Relaxed surfaces of ScN4Ti4 (I4/m)

Miller indices refer to the conventional cell with roughly a = 6.8 Å, c = 4.2 Å. A slab's termination, or an adsorbate's site, needn't be the most stable one. Unless it was free, the lattice is the bulk crystal's, which may come from another functional.

A (001) slab (20 N, 5 Sc and 20 Ti atoms), relaxed in r2SCAN:
45
Lattice="6.833 0 0 0 6.833 0 0 0 23.3244" pbc="T T F"
Sc 0 0 7.362
N 2.104 0.732 7.374
N 6.101 2.104 7.374
N 0.732 4.729 7.374
N 4.729 6.101 7.374
Ti 4.185 1.22 7.558
Ti 1.22 2.648 7.558
Ti 5.613 4.185 7.558
Ti 2.648 5.613 7.558
Ti 2.15 0.751 9.545
Ti 6.082 2.15 9.545
Ti 0.751 4.683 9.545
Ti 4.683 6.082 9.545
N 4.124 1.324 9.565
N 1.324 2.709 9.565
Sc 3.417 3.417 9.597
N 5.509 4.124 9.565
N 2.709 5.509 9.565
Sc 0 0 11.662
N 2.083 0.712 11.662
Ti 4.192 1.228 11.662
N 6.121 2.083 11.662
Ti 1.228 2.641 11.662
Ti 5.605 4.192 11.662
N 0.712 4.75 11.662
Ti 2.641 5.605 11.662
N 4.75 6.121 11.662
Sc 3.417 3.417 13.727
Ti 2.15 0.751 13.779
N 4.124 1.324 13.759
Ti 6.082 2.15 13.779
N 1.324 2.709 13.759
N 5.509 4.124 13.759
Ti 0.751 4.683 13.779
N 2.709 5.509 13.759
Ti 4.683 6.082 13.779
Ti 4.185 1.22 15.766
Ti 1.22 2.648 15.766
Ti 5.613 4.185 15.766
Ti 2.648 5.613 15.766
Sc 0 0 15.963
N 2.104 0.732 15.95
N 6.101 2.104 15.95
N 0.732 4.729 15.95
N 4.729 6.101 15.95

A (130) slab (20 N, 5 Sc and 20 Ti atoms), relaxed in r2SCAN:
45
Lattice="4.2122 0 0 2.1061 10.8039 0 0 0 23.8383" pbc="T T F"
N 4.212 0.063 7.516
N 2.106 2.198 7.548
N 2.106 6.43 7.534
Sc 2.106 8.66 7.502
N 4.212 4.298 7.634
Ti 2.106 0.223 7.738
Ti 4.212 2.205 7.651
Ti 4.212 6.269 7.704
Ti 2.106 4.267 7.812
Ti 2.106 6.537 9.632
N 4.212 6.486 9.721
N 2.106 8.641 9.7
Ti 2.106 10.678 9.709
N 4.212 10.778 9.729
Sc 2.106 2.182 9.806
N 2.106 4.368 9.809
Ti 4.212 4.447 9.858
Ti 4.212 8.606 9.853
Ti 2.106 0.041 11.74
N 4.212 0.009 11.843
Ti 2.106 4.183 11.921
N 4.212 4.276 11.948
Sc 4.212 6.482 11.919
N 4.212 8.688 11.89
Ti 2.106 8.782 11.918
N 2.106 2.151 11.995
Ti 4.212 2.12 12.098
Ti 4.212 4.358 13.985
Ti 4.212 8.518 13.981
N 2.106 8.597 14.029
Sc 2.106 10.783 14.033
N 4.212 2.187 14.11
Ti 2.106 2.286 14.129
N 2.106 4.324 14.138
N 4.212 6.478 14.117
Ti 2.106 6.428 14.206
Ti 2.106 8.698 16.026
Ti 4.212 1.938 16.101
Ti 4.212 6.696 16.134
N 4.212 8.667 16.204
Ti 4.212 10.76 16.188
N 2.106 2.098 16.322
Sc 2.106 4.305 16.337
N 2.106 6.534 16.304
N 2.106 10.767 16.29

A (100) slab (24 N, 6 Sc and 24 Ti atoms), relaxed in r2SCAN:
54
Lattice="4.2122 0 0 0 13.666 0 0 0 25.1495" pbc="T T F"
Sc 0 0.236 7.395
N 0 2.159 8.102
N 0 9.081 8.172
Ti 2.106 9.129 8.334
Ti 2.106 2.212 8.376
N 2.106 4.157 8.781
Ti 0 11.011 8.774
N 2.106 10.968 8.808
Ti 0 4.12 8.887
N 0 13.019 9.399
N 0 6.085 9.517
Ti 2.106 12.902 9.555
Ti 2.106 5.984 9.66
Ti 0 8.007 9.97
Ti 0 1.258 10.127
N 2.106 8.161 10.099
N 2.106 1.365 10.177
Sc 2.106 3.426 10.929
Sc 2.106 10.261 10.909
N 2.106 5.509 11.607
Ti 0 12.414 11.594
N 2.106 12.352 11.554
Ti 0 5.597 11.661
Ti 2.106 0.767 12.078
Ti 2.106 7.626 12.07
N 0 0.706 12.175
N 0 7.553 12.171
N 2.106 2.71 12.974
N 2.106 9.53 12.979
Ti 0 2.65 13.071
Ti 0 9.457 13.079
Ti 2.106 11.486 13.488
N 0 11.573 13.542
N 0 4.731 13.595
Ti 2.106 4.669 13.556
Sc 0 6.822 14.24
Sc 0 13.657 14.22
N 0 2.052 14.973
Ti 2.106 2.159 15.023
N 0 8.921 15.051
Ti 2.106 9.076 15.18
Ti 0 11.098 15.49
Ti 0 4.181 15.594
N 2.106 10.997 15.632
N 2.106 4.064 15.751
N 0 6.115 16.342
Ti 2.106 12.963 16.263
Ti 2.106 6.072 16.375
N 0 12.925 16.368
Ti 0 1.205 16.774
Ti 0 7.953 16.816
N 2.106 1.258 17.047
N 2.106 8.002 16.977
Sc 2.106 3.18 17.755

A (110) slab (12 N, 3 Sc and 12 Ti atoms), relaxed in r2SCAN with the first 9 atoms held:
27
Lattice="4.2122 0 0 2.1061 4.8317 0 0 0 28.4162" pbc="T T F"
Sc 2.106 0 12.282
Ti 2.106 2.747 13.274
N 4.212 2.865 13.26
N 2.106 0.979 14.248
Ti 4.212 0.992 14.366
Ti 4.212 3.84 15.029
N 2.106 3.853 15.147
N 4.212 1.967 16.135
Ti 2.106 2.085 16.121
Sc 2.106 4.68 7.436
N 2.106 2.889 8.403
Ti 4.212 2.877 8.617
N 4.212 0.983 9.315
Ti 2.106 1.056 9.495
Ti 2.106 3.919 10.259
N 4.212 3.865 10.34
N 2.106 1.98 11.307
Ti 4.212 2.06 11.307
Sc 4.212 0.008 17.136
Ti 4.212 2.731 18.065
N 2.106 2.857 18.096
N 4.212 0.986 19.144
Ti 2.106 0.958 19.294
Ti 2.106 3.807 19.821
N 4.212 3.845 19.972
Ti 4.212 2.149 20.808
N 2.106 2.108 20.977

A (100) slab (12 N, 3 Sc and 12 Ti atoms), relaxed in r2SCAN with the first 9 atoms held:
27
Lattice="4.2122 0 0 0 6.833 0 0 0 24.451" pbc="T T F"
Sc 2.106 3.417 10.867
N 2.106 5.499 11.565
Ti 0 5.592 11.639
Ti 2.106 0.773 12.107
N 0 0.698 12.2
N 2.106 2.718 12.949
Ti 0 2.644 13.042
Ti 2.106 4.657 13.51
N 0 4.75 13.585
Sc 0 0.18 7.419
N 0 2.113 8.088
Ti 2.106 2.164 8.36
Ti 0 4.08 8.789
N 2.106 4.098 8.768
N 0 6.146 9.423
Ti 2.106 6.013 9.556
Ti 0 1.226 10.132
N 2.106 1.332 10.178
Sc 0 0.01 14.244
N 0 2.09 15.028
Ti 2.106 2.223 15.161
Ti 0 4.221 15.496
N 2.106 4.136 15.641
Ti 2.106 6.075 16.299
N 0 6.073 16.367
Ti 0 1.109 16.802
N 2.106 1.168 16.965

A (110) slab (24 N, 6 Sc and 24 Ti atoms), relaxed in r2SCAN:
54
Lattice="4.2122 0 0 0 9.6633 0 0 0 29.395" pbc="T T F"
Sc 0 9.433 7.446
N 2.106 2.798 8.396
N 0 7.655 8.417
Ti 0 2.759 8.556
Ti 2.106 7.638 8.641
N 0 0.958 9.316
N 2.106 5.842 9.429
Ti 2.106 1.003 9.474
Ti 0 5.912 9.566
Ti 2.106 3.902 10.079
N 0 3.862 10.23
Ti 0 8.734 10.263
N 2.106 8.687 10.361
N 2.106 1.986 11.274
Ti 0 2.076 11.275
N 0 6.801 11.328
Ti 2.106 6.92 11.358
Sc 2.106 0.019 12.272
Sc 0 4.818 12.256
N 0 2.853 13.238
Ti 2.106 2.754 13.27
Ti 0 7.584 13.285
N 2.106 7.703 13.274
N 0 5.8 14.247
N 2.106 0.989 14.254
Ti 0 0.996 14.379
Ti 2.106 5.814 14.359
Ti 0 3.836 15.016
Ti 2.106 8.681 15.036
N 2.106 3.843 15.141
N 0 8.695 15.148
Ti 2.106 2.078 16.125
N 2.106 6.792 16.121
Ti 0 6.911 16.11
N 0 1.978 16.157
Sc 0 0.014 17.139
Sc 2.106 4.813 17.123
Ti 2.106 7.575 18.037
Ti 0 2.756 18.12
N 2.106 2.845 18.121
N 0 7.694 18.067
N 2.106 5.808 19.034
Ti 0 5.761 19.132
N 0 0.97 19.165
Ti 2.106 0.93 19.316
Ti 0 8.583 19.829
Ti 2.106 3.829 19.921
N 2.106 8.653 19.966
N 0 3.874 20.079
Ti 0 2.072 20.839
Ti 2.106 6.857 20.754
N 2.106 2.034 20.999
N 0 6.84 20.978
Sc 0 5.062 21.949
